Relaxed surfaces of ScS4Bi2Br (Pnma)

Miller indices refer to the conventional cell with roughly a = 23.3 Å, b = 3.9 Å, c = 8.9 Å. A slab's termination, or an adsorbate's site, needn't be the most stable one. Unless it was free, the lattice is the bulk crystal's, which may come from another functional.

A (001) slab (16 Bi, 8 Br, 32 S and 8 Sc atoms), relaxed in r2SCAN+rVV10:
64
Lattice="3.8562 0 0 0 22.3673 0 0 0 34.5984" pbc="T T F"
S 2.892 4.356 7.615
S 0.964 0.973 8.602
Bi 0.964 5.708 8.86
Br 2.892 8.226 9.087
S 2.892 12.012 9.226
Sc 2.892 2.514 9.444
S 0.964 15.375 9.828
Bi 0.964 10.683 10.489
Br 2.892 19.205 10.461
S 0.964 3.836 10.645
Bi 0.964 22.004 10.814
Sc 2.892 13.992 10.876
S 2.892 1.17 11.7
Bi 0.964 17.079 11.756
S 0.964 6.91 12
S 0.964 12.701 12.185
S 2.892 9.774 12.756
S 2.892 15.594 12.89
Bi 2.892 5.412 13.074
Sc 0.964 8.453 14.035
S 0.964 21.783 14.066
S 2.892 18.686 14.272
Br 0.964 3.318 14.446
Bi 2.892 11.739 14.498
S 2.892 7.098 15.057
Bi 2.892 0.727 15.35
Sc 0.964 19.712 15.599
S 0.964 10.398 15.744
Br 0.964 14.114 15.925
Bi 2.892 16.578 15.909
S 2.892 20.952 16.953
S 2.892 4.558 17.339
S 0.964 17.809 17.26
S 0.964 1.415 17.646
Bi 0.964 5.789 18.689
Br 2.892 8.253 18.673
S 2.892 11.969 18.854
Sc 2.892 2.655 18.999
Bi 0.964 21.64 19.248
S 0.964 15.269 19.542
Bi 0.964 10.629 20.1
Br 2.892 19.05 20.152
S 0.964 3.682 20.326
S 2.892 0.584 20.533
Sc 2.892 13.914 20.563
Bi 0.964 16.955 21.524
S 0.964 6.773 21.708
S 0.964 12.593 21.842
S 2.892 9.667 22.414
S 2.892 15.457 22.598
Bi 2.892 5.289 22.842
S 0.964 21.197 22.899
Sc 0.964 8.375 23.722
Bi 2.892 0.363 23.785
S 2.892 18.532 23.953
Br 0.964 3.162 24.137
Bi 2.892 11.684 24.11
S 2.892 6.993 24.771
Sc 0.964 19.853 25.154
S 0.964 10.355 25.372
Br 0.964 14.142 25.512
Bi 2.892 16.66 25.738
S 2.892 21.394 25.997
S 0.964 18.011 26.983

A (001) slab (16 Bi, 8 Br, 32 S and 8 Sc atoms), relaxed in r2SCAN+rVV10:
64
Lattice="3.8562 0 0 0 22.3673 0 0 0 35.6693" pbc="T T F"
S 0.964 21.664 7.527
S 2.892 18.334 7.974
Br 0.964 14.949 8.232
Bi 2.892 0.465 8.904
Sc 0.964 19.549 9.107
Bi 2.892 16.459 9.763
S 2.892 20.856 10.486
S 2.892 4.516 10.651
S 0.964 17.994 11.039
S 0.964 1.41 11.104
Br 2.892 8.163 11.931
Bi 0.964 5.751 12.012
S 2.892 11.711 12.04
S 0.964 14.805 12.265
Sc 2.892 2.625 12.419
Bi 0.964 21.692 12.83
Bi 0.964 10.5 13.384
Sc 2.892 13.763 13.595
S 0.964 3.723 13.709
Bi 0.964 16.904 13.87
S 2.892 0.664 14.073
Br 2.892 19.462 14.137
S 0.964 6.861 15.011
S 0.964 12.596 15.006
S 2.892 15.708 15.239
S 2.892 9.706 15.709
Bi 2.892 5.35 16.143
Sc 0.964 8.425 17.028
S 0.964 21.658 17.037
Bi 2.892 11.743 17.318
Br 0.964 3.373 17.469
S 2.892 18.266 17.599
S 2.892 7.082 18.071
Br 0.964 14.556 18.2
Bi 2.892 0.559 18.352
S 0.964 10.474 18.632
Sc 0.964 19.609 18.641
Bi 2.892 16.533 19.526
S 2.892 20.89 19.96
S 2.892 4.525 20.43
S 0.964 1.412 20.664
S 0.964 18.044 20.659
Br 2.892 8.278 21.533
S 2.892 11.847 21.597
Bi 0.964 5.72 21.799
S 0.964 14.906 21.96
Sc 2.892 2.579 22.074
Bi 0.964 21.683 22.285
Bi 0.964 10.509 22.839
Sc 2.892 13.808 23.25
S 0.964 3.621 23.405
S 2.892 0.527 23.629
Bi 0.964 16.934 23.657
Br 2.892 19.347 23.738
S 0.964 6.811 24.631
S 0.964 12.594 24.565
S 2.892 15.699 25.018
S 2.892 9.672 25.183
Bi 2.892 5.275 25.907
Sc 0.964 8.366 26.562
Bi 2.892 11.649 26.765
Br 0.964 3.765 27.437
S 2.892 7.15 27.696
S 0.964 10.481 28.142

A (102) slab (24 Bi, 12 Br, 48 S and 12 Sc atoms), relaxed in r2SCAN+rVV10 with the first 34 atoms held:
96
Lattice="3.8562 0 0 0 45.7242 0 0 0 30.2875" pbc="T T F"
S 0.964 24.4 12.078
Bi 2.892 25.956 13.037
S 0.964 9.615 13.335
S 2.892 12.558 13.429
S 2.892 21.314 13.359
S 2.892 3.357 13.581
S 2.892 29.901 13.88
S 0.964 41.098 14.01
Sc 0.964 22.845 14.143
S 2.892 37.757 14.089
Br 2.892 45.368 14.336
Bi 0.964 31.557 14.633
Bi 2.892 8.406 14.694
Bi 2.892 14.875 14.692
Sc 0.964 11.582 14.941
Br 2.892 34.057 14.901
S 2.892 24.349 15.131
S 0.964 27.248 15.157
Sc 2.892 40.015 15.347
Br 0.964 17.541 15.386
Bi 0.964 36.722 15.595
Bi 0.964 43.191 15.594
Bi 2.892 20.041 15.655
Br 0.964 6.229 15.951
Sc 2.892 28.753 16.145
S 0.964 13.84 16.199
S 2.892 10.5 16.277
S 0.964 21.696 16.408
S 0.964 2.517 16.707
S 0.964 30.284 16.928
S 0.964 39.039 16.859
S 2.892 41.982 16.953
Bi 0.964 25.641 17.251
S 2.892 27.198 18.209
S 0.964 0.466 7.5
Bi 2.892 1.918 8.582
S 0.964 31.531 8.661
S 2.892 42.951 8.781
S 2.892 34.907 9.094
S 2.892 6.065 9.181
S 0.964 17.339 9.403
Br 2.892 20.872 9.355
S 2.892 13.961 9.504
Sc 0.964 44.468 9.505
Bi 0.964 7.701 10.078
Br 2.892 10.022 10.146
Bi 2.892 30.381 10.099
Sc 0.964 33.561 10.233
Br 0.964 39.534 10.381
S 0.964 3.327 10.535
S 2.892 0.346 10.559
Sc 2.892 16.355 10.728
Bi 0.964 12.998 11.002
Bi 0.964 19.409 10.979
Bi 2.892 36.662 10.971
Bi 2.892 41.813 11.124
Br 0.964 28.162 11.212
Sc 2.892 4.885 11.452
S 2.892 32.441 11.624
S 0.964 43.539 11.806
S 0.964 35.386 12.174
S 0.964 6.354 12.323
S 0.964 15.217 12.305
S 2.892 18.106 12.412
Bi 0.964 1.759 12.686
Bi 2.892 4.114 17.601
S 0.964 33.492 17.876
S 2.892 36.381 17.983
S 2.892 45.244 17.965
S 2.892 16.212 18.113
S 2.892 8.059 18.482
S 0.964 19.157 18.663
Sc 0.964 0.988 18.835
Br 2.892 23.436 19.075
Bi 0.964 9.785 19.164
Bi 0.964 14.935 19.316
Bi 2.892 32.189 19.309
Bi 2.892 38.599 19.285
Sc 0.964 35.242 19.56
S 0.964 5.528 19.728
S 2.892 2.546 19.753
Br 2.892 12.063 19.907
Sc 2.892 18.036 20.054
Br 0.964 41.576 20.141
Bi 0.964 21.217 20.188
Bi 2.892 43.897 20.209
Sc 2.892 7.129 20.782
S 0.964 37.636 20.783
Br 0.964 30.725 20.932
S 2.892 34.259 20.885
S 0.964 45.533 21.107
S 0.964 16.69 21.193
S 0.964 8.646 21.507
S 2.892 20.067 21.626
Bi 0.964 3.956 21.705
S 2.892 5.408 22.788

A (101) slab (16 Bi, 8 Br, 32 S and 8 Sc atoms), relaxed in r2SCAN+rVV10 with the first 36 atoms held:
64
Lattice="3.8562 0 0 0 24.2861 0 0 0 32.6586" pbc="T T F"
Sc 0.964 0.595 11.553
S 0.964 5.111 11.709
S 2.892 2.261 12.236
Sc 2.892 6.777 12.392
S 2.892 14.647 12.812
S 0.964 8.429 12.869
S 0.964 11.74 13.281
Bi 2.892 17.163 13.611
Bi 2.892 22.417 13.572
Br 0.964 19.912 13.784
S 0.964 24.186 13.995
Bi 0.964 3.933 14.071
Sc 0.964 13.978 14.482
S 2.892 5.644 14.715
Bi 2.892 10.813 14.845
S 0.964 16.434 15.287
S 2.892 13.169 16.001
Br 2.892 2.143 16.164
Br 0.964 8.915 16.495
S 0.964 22.175 16.658
S 2.892 18.91 17.371
Bi 0.964 0.246 17.814
S 0.964 5.414 17.944
Sc 2.892 21.367 18.176
Bi 2.892 7.125 18.588
S 2.892 11.159 18.663
Br 2.892 15.433 18.874
Bi 0.964 18.181 19.048
Bi 0.964 12.927 19.087
S 2.892 23.604 19.378
S 2.892 2.629 19.789
S 0.964 20.697 19.847
Sc 0.964 4.281 20.267
S 0.964 8.797 20.423
S 2.892 5.947 20.95
Sc 2.892 10.463 21.106
Br 2.892 22.118 7.216
S 0.964 18.567 7.915
S 2.892 15.276 8.682
Bi 0.964 20.889 9.048
S 0.964 1.813 9.213
Sc 2.892 17.845 9.427
S 2.892 7.435 9.894
Bi 2.892 3.443 9.981
Br 2.892 11.532 10.078
Bi 0.964 14.621 10.348
Bi 0.964 9.232 10.389
S 2.892 19.933 10.72
S 2.892 23.288 11.07
S 0.964 17.058 11.163
S 2.892 18.286 21.496
S 0.964 12.056 21.588
S 0.964 15.411 21.939
Bi 2.892 1.826 22.27
Bi 2.892 20.723 22.311
Br 0.964 23.812 22.581
Bi 0.964 7.615 22.677
S 0.964 3.623 22.764
Sc 0.964 17.499 23.232
S 2.892 9.245 23.446
Bi 2.892 14.455 23.611
S 0.964 20.068 23.977
S 2.892 16.777 24.743
Br 0.964 13.226 25.442
